Relaxed structures from a DFT study of interstitial C near the interface of SiO2 on the polar faces of 4H-SiC

They can include metastable forms and reference structures, such as a clean host or a free molecule. Learned potentials proposed many of the starting structures, and made any amorphous part.

A periodic cell (C92H8O63Si120, charge +1, net moment 1 μB), relaxed in HSE06:
283
Lattice="11.0972 0 0 -0.4268 11.089 0 -0.8096 0.6209 25.9901" pbc="T T T"
C 4.052 4.612 0.53
C 3.167 7.578 0.623
C 7.969 1.024 0.745
C 4.937 1.624 0.663
C 0.954 5.278 0.719
C 6.168 6.853 0.698
C 8.279 9.026 0.699
C 10.86 0.102 0.777
C 1.89 2.364 0.77
C 10.011 3.036 0.803
C 7.034 3.875 0.779
C 9.178 6.047 0.827
C 0.18 8.274 0.815
C 5.31 9.804 0.777
C 2.328 10.541 0.769
Si 2.733 5.809 1.198
Si 3.625 2.872 1.263
Si 5.735 5.101 1.309
Si 4.878 8.081 1.327
Si 7.039 10.315 1.291
Si 1.464 0.648 1.398
Si 6.603 2.158 1.366
Si 0.603 3.558 1.399
Si 8.738 4.301 1.415
Si -0.228 6.567 1.449
Si 7.877 7.322 1.374
Si 1.885 8.81 1.364
Si 9.987 9.494 1.392
Si 4.041 11.031 1.377
Si 9.636 1.35 1.517
C 2.744 5.825 3.129
C 6.597 2.138 3.243
C 3.621 2.883 3.174
C 5.728 5.101 3.194
C 7.874 7.31 3.24
C 4.875 8.055 3.202
C 1.908 8.787 3.236
C 7.034 10.298 3.197
C 4.038 11.022 3.246
C 1.472 0.653 3.268
C 9.604 1.374 3.344
C 0.619 3.594 3.269
C 8.733 4.341 3.276
C -0.225 6.557 3.295
C 9.999 9.509 3.265
Si 2.338 4.108 3.836
Si 4.445 6.327 3.828
Si 6.589 8.561 3.843
Si 6.172 0.417 3.873
Si 3.186 1.163 3.871
Si 0.212 1.881 3.933
Si 8.299 2.618 3.906
Si 5.311 3.372 3.853
Si 10.444 4.829 3.904
Si 7.439 5.582 3.865
Si 1.492 7.055 3.863
Si 9.583 7.793 3.9
Si 3.608 9.294 3.872
Si 0.618 10.014 3.891
Si 8.726 10.738 3.912
C 5.312 3.372 5.744
C 2.342 4.115 5.736
C 7.44 5.587 5.746
C 4.451 6.334 5.723
C 1.492 7.062 5.748
C 6.585 8.556 5.733
C 6.169 0.407 5.756
C 3.184 1.162 5.763
C 0.201 1.886 5.799
C 8.296 2.621 5.776
C 10.442 4.838 5.774
C 9.583 7.797 5.772
C 3.607 9.293 5.757
C 0.621 10.018 5.776
C 8.722 10.743 5.783
Si 1.481 0.658 6.411
Si 9.578 1.385 6.394
Si 6.584 2.128 6.385
Si 3.612 2.883 6.394
Si 0.639 3.618 6.389
Si 8.726 4.351 6.38
Si 5.727 5.103 6.365
Si 2.761 5.834 6.388
Si -0.218 6.568 6.378
Si 7.861 7.319 6.367
Si 4.882 8.057 6.376
Si 1.907 8.788 6.395
Si 10.009 9.522 6.406
Si 7.013 10.268 6.402
Si 4.036 11.016 6.397
C 8.728 4.353 8.249
C 5.723 5.108 8.241
C -0.214 6.577 8.246
C 7.858 7.329 8.235
C 1.478 0.664 8.293
C 9.575 1.385 8.258
C 6.577 2.121 8.26
C 3.611 2.88 8.285
C 0.643 3.623 8.259
C 2.757 5.836 8.278
C 4.883 8.059 8.263
C 1.906 8.791 8.278
C 10.009 9.53 8.282
C 7.011 10.274 8.286
C 4.032 11.015 8.286
Si 6.988 3.853 8.838
Si 9.16 6.111 8.827
Si 7.871 0.914 8.919
Si 4.88 1.647 8.944
Si 1.908 2.397 8.929
Si 10.038 3.101 8.852
Si 4.031 4.603 8.921
Si 1.05 5.341 8.915
Si 6.161 6.827 8.891
Si 3.186 7.561 8.919
Si 0.196 8.296 8.904
Si 8.294 9.042 8.906
Si 5.305 9.779 8.925
Si 2.33 10.518 8.919
Si -0.666 11.262 8.912
C 10.049 3.092 10.707
C 6.978 3.847 10.683
C 9.158 6.12 10.67
C 7.873 0.922 10.823
C 1.904 2.408 10.829
C 4.034 4.607 10.822
C 1.048 5.341 10.818
C 6.161 6.829 10.782
C 3.189 7.566 10.819
C 0.19 8.293 10.789
C 8.291 9.044 10.795
C 5.304 9.783 10.823
C 2.323 10.522 10.802
C -0.672 11.273 10.797
C 4.875 1.649 10.867
Si 8.728 4.353 11.091
Si 1.468 0.674 11.409
Si 5.767 5.092 11.388
Si -0.262 6.56 11.398
Si 7.878 7.298 11.388
Si 1.893 8.798 11.42
Si 10.009 9.541 11.395
Si 7.015 10.28 11.439
Si 9.582 1.425 11.453
Si 6.601 2.164 11.451
Si 3.596 2.901 11.503
Si 0.6 3.621 11.459
Si 2.76 5.842 11.455
Si 4.896 8.06 11.464
Si 4.017 10.997 11.481
C 8.734 4.34 12.812
C 1.47 0.679 13.263
C 5.812 5.084 13.265
C -0.291 6.532 13.295
C 7.895 7.27 13.28
C 1.872 8.797 13.291
C 10.011 9.559 13.26
C 7.013 10.282 13.323
C 9.577 1.455 13.422
C 6.615 2.181 13.378
C 0.558 3.628 13.408
C 2.778 5.859 13.355
C 4.912 8.058 13.401
C 4.013 10.982 13.4
C 3.576 2.924 13.462
Si 10.188 4.793 13.842
Si 7.633 5.437 13.789
Si 9.59 7.815 13.843
Si 8.35 2.883 13.87
Si 4.548 6.301 13.916
Si 1.415 7.072 13.893
Si 0.611 10.047 13.882
Si 8.723 10.779 13.92
Si 6.163 0.434 13.962
Si 3.155 1.149 13.96
Si 0.217 1.875 13.988
Si 5.343 3.418 13.959
Si 2.24 4.199 14.044
Si 6.657 8.528 13.955
Si 3.549 9.218 14.031
C 8.714 4.408 15.128
H 1.254 7.143 15.34
O 4.783 6.171 15.545
O 9.531 7.95 15.472
O 0.661 10.218 15.526
O 8.728 10.523 15.55
O 6.052 0.458 15.578
O 2.942 1.031 15.589
O 0.414 1.661 15.648
O 5.507 3.64 15.588
O 6.983 8.57 15.584
O 3.319 8.95 15.65
O 1.984 4.493 15.661
Si 8.479 9.014 16.112
Si 1.516 0.55 16.21
H 8.697 4.449 16.213
Si 5.177 4.926 16.511
Si 6.199 0.782 17.137
H 10.385 1.773 17.09
Si 2.393 5.152 17.091
O 2.436 6.766 17.086
Si 3.056 8.265 17.109
O 7.435 1.802 17.317
O 3.872 4.584 17.402
O 6.261 5.304 17.643
O 4.869 1.514 17.725
O 8.735 8.972 17.68
O 4.5 8.226 17.818
O 1.202 11.512 17.814
O 6.033 10.446 17.871
O 10.002 1.575 17.954
O 2.049 9.111 18.056
O 1.505 4.626 18.34
Si 8.589 2.188 18.375
O 8.699 3.809 18.507
Si 5.554 9.106 18.645
O 8.935 6.51 18.701
Si 8.361 8.011 18.914
Si 1.463 10.34 18.926
O 6.753 8.096 19.029
Si 4.543 2.266 19.125
Si 5.865 5.079 19.236
O 2.984 2.649 19.299
O 5.471 3.528 19.416
Si 8.678 5.105 19.475
Si 1.876 3.751 19.661
H 4.818 5.979 19.71
O 0.066 10.035 19.672
O 8.151 1.501 19.776
O 4.875 9.598 20.018
O 7.206 5.269 20.127
O 2.507 10.692 20.139
O 0.524 3.043 20.203
O 9.007 8.629 20.245
O 4.965 1.205 20.259
O 9.772 4.885 20.642
Si 4.05 10.819 20.647
Si 10.053 9.719 20.792
O 2.408 4.702 20.905
Si 8.664 1.201 21.265
Si -0.535 3.629 21.286
O 9.233 11.014 21.298
O 9.526 2.492 21.739
O 1.017 6.731 21.821
O -0.332 9.017 22.074
O 7.355 0.968 22.215
Si 1.614 5.268 22.198
O 4.476 10.782 22.219
O 0.378 4.243 22.505
O 3.932 8.139 22.628
Si 0.049 7.626 22.748
Si 5.633 11.558 23.055
O 9.858 6.745 23.195
O 2.484 5.53 23.559
C 3.896 8.127 23.791
O 5.293 1.592 23.906
O 8.795 4.422 24.122
O 0.898 7.939 24.115
O 4.085 3.696 24.233
O 6.146 10.574 24.232
O 9.805 2.038 24.342
O 4.983 6.033 24.318
O 6.791 8.217 24.278
O 8.725 10.405 24.344
O 2.684 1.526 24.361
O 2.384 10.047 24.369
O 0.027 11.23 24.352
Si 9.547 5.834 24.487
Si 3.615 5.143 24.653
Si 4.103 2.198 24.776
Si 2.206 8.512 24.806
Si 7.347 9.697 24.835
Si 5.501 7.46 24.866
Si 1.52 11.305 24.925
Si 9.662 11.636 24.907
Si 8.808 3.093 25.073
O -0.131 5.655 25.297
O 7.484 2.085 25.36
O 8.504 6.698 25.383
H 1 2.994 25.665
H 6.267 4.465 25.675
H -0.661 8.855 25.712
H 4.48 10.458 25.675

A periodic cell (C92H8O63Si120), relaxed in HSE06:
283
Lattice="11.0972 0 0 -0.4268 11.089 0 -0.8096 0.6209 25.9901" pbc="T T T"
C 4.06 4.616 0.529
C 3.163 7.591 0.624
C 4.938 1.627 0.671
C 0.964 5.28 0.72
C 6.172 6.861 0.689
C 8.285 9.029 0.707
C 10.863 0.106 0.785
C 7.971 1.027 0.751
C 1.895 2.367 0.776
C 10.016 3.038 0.81
C 7.041 3.876 0.788
C 9.187 6.049 0.834
C 0.184 8.278 0.823
C 5.312 9.806 0.781
C 2.328 10.544 0.779
Si 2.746 5.827 1.186
Si 3.632 2.884 1.258
Si 5.745 5.122 1.292
Si 4.878 8.071 1.314
Si 7.041 10.312 1.285
Si 1.47 0.649 1.398
Si 6.605 2.163 1.366
Si 0.609 3.564 1.398
Si 8.742 4.304 1.415
Si -0.222 6.57 1.447
Si 7.865 7.318 1.358
Si 1.899 8.801 1.357
Si 9.989 9.493 1.391
Si 4.042 11.031 1.375
Si 9.639 1.351 1.519
C 2.75 5.828 3.132
C 6.6 2.141 3.248
C 3.624 2.887 3.177
C 5.733 5.104 3.194
C 7.88 7.311 3.239
C 4.879 8.059 3.205
C 1.91 8.792 3.241
C 7.037 10.301 3.199
C 1.475 0.657 3.274
C 9.607 1.376 3.349
C 0.623 3.597 3.273
C 8.738 4.344 3.28
C -0.217 6.559 3.299
C 10.004 9.512 3.27
C 4.041 11.024 3.25
Si 5.315 3.379 3.848
Si 2.344 4.113 3.832
Si 4.45 6.331 3.821
Si 6.592 8.56 3.835
Si 6.175 0.418 3.869
Si 3.191 1.167 3.867
Si 0.216 1.884 3.931
Si 8.302 2.621 3.903
Si 10.449 4.833 3.901
Si 7.441 5.586 3.859
Si 1.5 7.06 3.859
Si 9.586 7.794 3.894
Si 3.612 9.294 3.867
Si 0.623 10.015 3.888
Si 8.729 10.739 3.909
C 5.316 3.374 5.746
C 2.346 4.117 5.739
C 7.443 5.589 5.748
C 4.455 6.336 5.725
C 6.59 8.557 5.734
C 6.172 0.409 5.758
C 3.188 1.164 5.765
C 0.204 1.889 5.802
C 8.299 2.623 5.779
C 10.446 4.841 5.776
C 1.496 7.065 5.751
C 9.587 7.799 5.773
C 3.611 9.295 5.76
C 0.624 10.021 5.779
C 8.726 10.745 5.785
Si 1.485 0.66 6.408
Si 9.581 1.387 6.39
Si 6.587 2.13 6.381
Si 3.616 2.886 6.39
Si 0.643 3.621 6.386
Si 8.729 4.354 6.375
Si 5.731 5.105 6.36
Si 2.765 5.837 6.384
Si -0.214 6.571 6.374
Si 7.865 7.321 6.362
Si 4.886 8.059 6.371
Si 1.911 8.79 6.391
Si 10.013 9.523 6.402
Si 7.016 10.269 6.398
Si 4.04 11.018 6.393
C 5.726 5.109 8.242
C -0.21 6.578 8.247
C 7.862 7.33 8.236
C 1.481 0.666 8.294
C 9.578 1.387 8.259
C 6.581 2.123 8.26
C 3.615 2.882 8.286
C 0.646 3.625 8.26
C 8.732 4.354 8.25
C 2.761 5.838 8.28
C 4.887 8.06 8.264
C 1.909 8.793 8.279
C 10.012 9.531 8.283
C 7.014 10.276 8.287
C 4.035 11.017 8.287
Si 10.041 3.103 8.849
Si 6.991 3.855 8.835
Si 9.163 6.113 8.824
Si 7.874 0.915 8.916
Si 4.883 1.649 8.941
Si 1.911 2.398 8.926
Si 4.034 4.605 8.918
Si 1.054 5.343 8.911
Si 6.164 6.829 8.887
Si 3.189 7.563 8.916
Si 0.199 8.298 8.901
Si 8.297 9.043 8.903
Si 5.309 9.781 8.921
Si 2.333 10.52 8.917
Si -0.663 11.263 8.909
C 10.052 3.093 10.707
C 6.981 3.848 10.682
C 9.161 6.121 10.669
C 7.876 0.923 10.822
C 1.907 2.41 10.829
C 4.037 4.609 10.822
C 1.051 5.342 10.818
C 6.164 6.831 10.781
C 3.191 7.567 10.819
C 0.193 8.294 10.789
C 8.294 9.045 10.794
C 5.307 9.784 10.822
C 2.326 10.524 10.802
C -0.669 11.274 10.797
C 4.878 1.65 10.867
Si 8.731 4.355 11.088
Si 1.47 0.675 11.406
Si 6.604 2.166 11.449
Si 5.77 5.093 11.386
Si -0.259 6.561 11.395
Si 7.88 7.299 11.384
Si 1.895 8.799 11.417
Si 10.012 9.542 11.392
Si 7.017 10.281 11.436
Si 9.585 1.426 11.451
Si 3.599 2.902 11.501
Si 0.602 3.622 11.456
Si 2.763 5.843 11.452
Si 4.899 8.061 11.461
Si 4.02 10.998 11.48
C 8.736 4.34 12.811
C 1.472 0.68 13.261
C 5.815 5.085 13.263
C -0.289 6.533 13.293
C 7.897 7.27 13.277
C 1.874 8.798 13.29
C 10.013 9.559 13.258
C 7.015 10.283 13.322
C 9.579 1.455 13.422
C 6.618 2.182 13.377
C 0.561 3.628 13.407
C 2.781 5.861 13.354
C 4.915 8.059 13.399
C 4.016 10.983 13.4
C 3.579 2.925 13.462
Si 10.19 4.794 13.841
Si 7.635 5.438 13.786
Si 9.592 7.816 13.84
Si 8.353 2.884 13.869
Si 4.552 6.302 13.915
Si 1.417 7.073 13.89
Si 0.613 10.048 13.88
Si 8.725 10.778 13.919
Si 6.166 0.435 13.962
Si 3.156 1.149 13.96
Si 0.22 1.875 13.988
Si 5.346 3.42 13.958
Si 2.241 4.201 14.042
Si 6.659 8.529 13.952
Si 3.551 9.219 14.031
C 8.716 4.409 15.127
H 1.257 7.144 15.337
O 4.788 6.173 15.542
O 9.532 7.948 15.468
O 0.66 10.218 15.524
O 8.731 10.519 15.548
O 6.058 0.461 15.576
O 2.942 1.029 15.588
O 0.417 1.662 15.647
O 5.51 3.643 15.586
O 6.985 8.567 15.58
O 3.318 8.95 15.648
O 1.981 4.497 15.657
Si 8.48 9.01 16.112
Si 1.516 0.549 16.214
H 8.699 4.449 16.212
Si 5.178 4.928 16.512
Si 6.201 0.777 17.14
H 10.382 1.773 17.097
Si 2.391 5.154 17.091
O 2.436 6.767 17.079
Si 3.055 8.267 17.111
O 7.436 1.798 17.323
O 3.87 4.585 17.394
O 6.26 5.304 17.643
O 4.868 1.505 17.719
O 8.738 8.963 17.678
O 4.5 8.227 17.813
O 1.202 11.507 17.815
O 6.041 10.436 17.859
O 9.998 1.567 17.957
O 2.045 9.111 18.052
O 1.502 4.626 18.333
Si 8.588 2.184 18.385
O 8.702 3.806 18.502
Si 5.554 9.104 18.648
O 8.934 6.504 18.701
Si 8.36 8.006 18.917
Si 1.46 10.336 18.935
O 6.752 8.088 19.017
Si 4.538 2.256 19.122
Si 5.865 5.071 19.239
O 2.982 2.653 19.282
O 5.475 3.517 19.399
Si 8.682 5.098 19.479
Si 1.877 3.755 19.662
H 4.814 5.967 19.711
O 0.058 10.032 19.666
O 8.149 1.503 19.786
O 4.877 9.606 20.008
O 7.208 5.257 20.125
O 2.504 10.687 20.141
O 0.525 3.042 20.194
O 9.001 8.632 20.242
O 4.952 1.196 20.252
O 9.776 4.877 20.639
Si 4.047 10.808 20.664
Si 10.053 9.712 20.8
O 2.412 4.705 20.893
Si 8.664 1.2 21.278
Si -0.523 3.627 21.292
O 9.231 11.011 21.294
O 9.535 2.489 21.738
O 1.014 6.726 21.822
O -0.334 9.008 22.069
O 7.356 0.972 22.225
Si 1.633 5.277 22.202
O 4.483 10.796 22.223
O 0.396 4.238 22.498
O 3.94 8.136 22.622
Si 0.069 7.628 22.77
Si 5.638 11.548 23.076
O 9.872 6.734 23.191
O 2.504 5.509 23.553
C 3.912 8.104 23.831
O 5.294 1.578 23.926
O 8.803 4.425 24.129
O 0.879 7.959 24.135
O 4.08 3.684 24.235
O 6.165 10.57 24.243
O 9.797 2.038 24.346
O 6.845 8.197 24.302
O 2.676 1.527 24.378
O 5.052 5.981 24.373
O 2.371 10.051 24.375
O 8.734 10.402 24.352
O 0.024 11.247 24.358
Si 9.569 5.834 24.49
Si 3.656 5.154 24.643
Si 2.28 8.473 24.748
Si 4.098 2.194 24.782
Si 5.443 7.517 24.8
Si 7.359 9.671 24.836
Si 1.522 11.291 24.929
Si 9.661 11.636 24.914
Si 8.809 3.098 25.079
O -0.11 5.629 25.299
O 7.484 2.093 25.367
O 8.555 6.708 25.399
H 1.006 2.996 25.672
H 6.273 4.479 25.685
H -0.643 8.853 25.72
H 4.475 10.453 25.679

A periodic cell (C92H8O63Si120, charge -1, net moment 1 μB), relaxed in HSE06:
283
Lattice="11.0972 0 0 -0.4268 11.089 0 -0.8096 0.6209 25.9901" pbc="T T T"
C 4.105 4.672 0.539
C 4.971 1.655 0.675
C 0.984 5.302 0.721
C 6.243 6.873 0.674
C 3.146 7.625 0.666
C 8.319 9.069 0.728
C 10.905 0.139 0.795
C 7.997 1.04 0.773
C 1.935 2.402 0.776
C 10.037 3.059 0.821
C 7.075 3.89 0.822
C 5.338 9.827 0.778
C 2.367 10.564 0.772
C 9.213 6.062 0.873
C 0.202 8.312 0.854
Si 3.681 2.946 1.233
Si 2.785 5.844 1.19
Si 5.771 5.143 1.283
Si 4.905 8.078 1.266
Si 7.06 10.334 1.293
Si 1.517 0.681 1.388
Si 6.627 2.186 1.373
Si 0.638 3.586 1.393
Si 8.762 4.32 1.443
Si 7.899 7.347 1.375
Si 1.921 8.834 1.381
Si 10.017 9.53 1.406
Si 4.076 11.061 1.364
Si 9.668 1.373 1.526
Si -0.192 6.594 1.452
C 3.648 2.911 3.181
C 5.76 5.128 3.207
C 2.763 5.849 3.15
C 4.902 8.074 3.189
C 7.054 10.32 3.212
C 1.502 0.681 3.275
C 6.621 2.158 3.263
C 0.644 3.618 3.278
C 8.76 4.359 3.308
C -0.198 6.58 3.31
C 7.905 7.336 3.257
C 1.924 8.821 3.265
C 10.025 9.54 3.287
C 4.063 11.044 3.252
C 9.628 1.396 3.361
Si 5.335 3.404 3.846
Si 2.367 4.133 3.831
Si 4.47 6.35 3.814
Si 6.606 8.578 3.833
Si 6.192 0.438 3.872
Si 3.217 1.193 3.861
Si 0.239 1.905 3.929
Si 8.32 2.638 3.912
Si 10.47 4.851 3.906
Si 7.459 5.606 3.865
Si 1.519 7.081 3.864
Si 9.607 7.817 3.9
Si 3.636 9.312 3.857
Si 0.644 10.043 3.896
Si 8.745 10.759 3.914
C 2.36 4.133 5.747
C 4.469 6.354 5.73
C 6.601 8.574 5.74
C 6.185 0.426 5.766
C 3.203 1.181 5.769
C 0.219 1.906 5.807
C 8.313 2.638 5.791
C 5.331 3.392 5.754
C 10.461 4.858 5.786
C 7.459 5.607 5.759
C 1.508 7.083 5.761
C 9.602 7.818 5.784
C 3.627 9.311 5.761
C 0.637 10.043 5.79
C 8.737 10.763 5.795
Si 1.5 0.679 6.407
Si 9.594 1.403 6.391
Si 6.598 2.147 6.382
Si 3.63 2.902 6.388
Si 0.657 3.637 6.386
Si 8.742 4.371 6.377
Si 5.743 5.123 6.359
Si 2.779 5.853 6.382
Si -0.2 6.588 6.376
Si 7.878 7.339 6.363
Si 4.898 8.074 6.369
Si 1.924 8.808 6.388
Si 10.025 9.542 6.404
Si 7.026 10.285 6.398
Si 4.052 11.033 6.39
C 5.733 5.123 8.247
C 7.869 7.344 8.242
C 1.488 0.681 8.299
C 9.585 1.4 8.264
C 6.587 2.136 8.266
C 3.622 2.895 8.29
C 0.653 3.637 8.265
C 8.738 4.368 8.258
C 2.768 5.851 8.284
C -0.204 6.592 8.253
C 4.894 8.074 8.268
C 1.916 8.808 8.282
C 10.019 9.546 8.29
C 7.021 10.289 8.292
C 4.042 11.03 8.29
Si 10.046 3.116 8.849
Si 6.996 3.868 8.836
Si 9.168 6.126 8.825
Si 7.88 0.928 8.916
Si 4.888 1.661 8.94
Si 1.918 2.411 8.925
Si 4.041 4.618 8.916
Si 1.059 5.356 8.909
Si 6.169 6.842 8.887
Si 3.195 7.576 8.913
Si 0.205 8.311 8.9
Si 8.302 9.056 8.903
Si 5.314 9.793 8.921
Si 2.338 10.533 8.914
Si -0.657 11.277 8.909
C 10.05 3.103 10.709
C 6.979 3.857 10.687
C 9.16 6.13 10.673
C 7.876 0.933 10.827
C 1.907 2.419 10.829
C 4.037 4.618 10.824
C 1.05 5.352 10.818
C 6.163 6.84 10.785
C 3.191 7.578 10.819
C 0.192 8.305 10.791
C 8.293 9.055 10.798
C 5.306 9.793 10.825
C 2.325 10.533 10.802
C -0.67 11.284 10.8
C 4.878 1.658 10.87
Si 8.729 4.363 11.088
Si 1.469 0.685 11.404
Si 0.6 3.63 11.449
Si 5.768 5.102 11.387
Si 2.761 5.853 11.445
Si -0.261 6.57 11.393
Si 7.879 7.308 11.384
Si 1.894 8.809 11.414
Si 10.01 9.552 11.391
Si 7.015 10.29 11.436
Si 9.584 1.435 11.451
Si 6.602 2.173 11.451
Si 3.598 2.909 11.497
Si 4.896 8.069 11.46
Si 4.016 11.006 11.477
C 8.729 4.346 12.812
C 1.465 0.686 13.26
C 5.808 5.09 13.269
C 2.774 5.868 13.345
C -0.296 6.539 13.293
C 7.891 7.276 13.278
C 1.866 8.805 13.287
C 10.005 9.566 13.26
C 7.006 10.29 13.324
C 9.572 1.461 13.425
C 6.61 2.185 13.386
C 0.551 3.632 13.395
C 4.906 8.063 13.401
C 4.003 10.986 13.397
C 3.571 2.929 13.458
Si 10.184 4.799 13.837
Si 7.629 5.444 13.788
Si 9.585 7.822 13.841
Si 8.346 2.889 13.871
Si 4.54 6.306 13.914
Si 1.411 7.079 13.884
Si 6.649 8.534 13.948
Si 0.605 10.054 13.877
Si 8.716 10.783 13.921
Si 6.149 0.435 13.963
Si 3.146 1.153 13.96
Si 0.213 1.881 13.984
Si 5.335 3.424 13.959
Si 2.231 4.205 14.021
Si 3.54 9.221 14.032
C 8.713 4.415 15.128
H 1.251 7.153 15.329
O 4.752 6.17 15.544
O 9.52 7.955 15.471
O 0.648 10.222 15.521
O 6 0.434 15.575
O 2.928 1.03 15.589
O 0.409 1.668 15.644
O 5.48 3.642 15.59
O 1.949 4.502 15.626
O 6.967 8.568 15.577
O 3.298 8.939 15.648
O 8.716 10.52 15.55
Si 8.46 9.011 16.112
Si 1.501 0.55 16.216
H 8.697 4.455 16.213
Si 5.126 4.921 16.515
Si 6.133 0.761 17.138
H 10.338 1.795 17.055
Si 2.334 5.14 17.07
O 2.388 6.754 17.08
Si 3.015 8.253 17.108
O 7.372 1.778 17.285
O 3.811 4.571 17.383
O 4.806 1.49 17.726
O 6.191 5.295 17.66
O 8.689 8.956 17.679
O 4.453 8.205 17.824
O 1.176 11.497 17.817
O 9.939 1.557 17.9
O 5.969 10.425 17.869
O 2.005 9.101 18.042
Si 8.527 2.154 18.348
O 1.405 4.575 18.259
O 8.607 3.776 18.469
O 8.841 6.474 18.649
Si 5.494 9.094 18.663
Si 8.303 7.982 18.904
Si 1.415 10.316 18.937
O 6.699 8.086 19.025
Si 4.451 2.235 19.129
O 2.892 2.628 19.254
Si 5.782 5.051 19.251
O 5.382 3.501 19.406
Si 8.594 5.073 19.44
Si 1.759 3.72 19.608
O 0.005 10 19.639
O 8.095 1.435 19.727
H 4.735 5.952 19.721
O 4.811 9.583 20.026
O 0.409 2.989 20.12
O 7.134 5.237 20.116
O 8.969 8.573 20.227
O 2.446 10.648 20.16
O 4.863 1.179 20.264
O 9.699 4.852 20.578
Si 3.987 10.789 20.699
O 2.253 4.707 20.802
Si 10.01 9.665 20.786
Si 8.593 1.142 21.233
Si -0.628 3.584 21.233
O 9.179 10.967 21.252
O 9.429 2.451 21.685
O 1.005 6.701 21.955
O -0.37 8.963 22.041
O 7.286 0.903 22.156
Si 1.545 5.18 22.203
O 4.435 10.752 22.25
O 0.262 4.185 22.435
Si -0.007 7.609 22.826
Si 5.597 11.537 23.089
O 9.79 6.7 23.186
O 2.445 5.081 23.488
O 5.306 1.639 23.872
O 4.499 8.179 24.008
O 8.792 4.407 24.121
C 3.417 7.321 24.147
O 0.64 8.046 24.243
O 7.04 8.252 24.309
O 6.196 10.612 24.263
O 2.77 1.526 24.373
O 9.832 2.072 24.352
O 4.226 3.84 24.371
O 5.465 5.874 24.365
O 2.366 9.969 24.359
O 8.784 10.467 24.362
O 0.09 11.303 24.358
Si 3.751 5.444 24.508
Si 9.543 5.811 24.506
Si 4.147 2.323 24.767
Si 5.719 7.409 24.784
Si 2.134 8.404 24.779
Si 7.414 9.739 24.853
Si 1.605 11.282 24.907
Si 9.729 11.681 24.923
Si 8.818 3.104 25.091
O -0.12 5.642 25.3
O 7.508 2.091 25.384
O 8.514 6.635 25.436
H 1.048 3.035 25.671
H 6.286 4.509 25.717
H 4.505 10.466 25.675
H -0.623 8.892 25.751
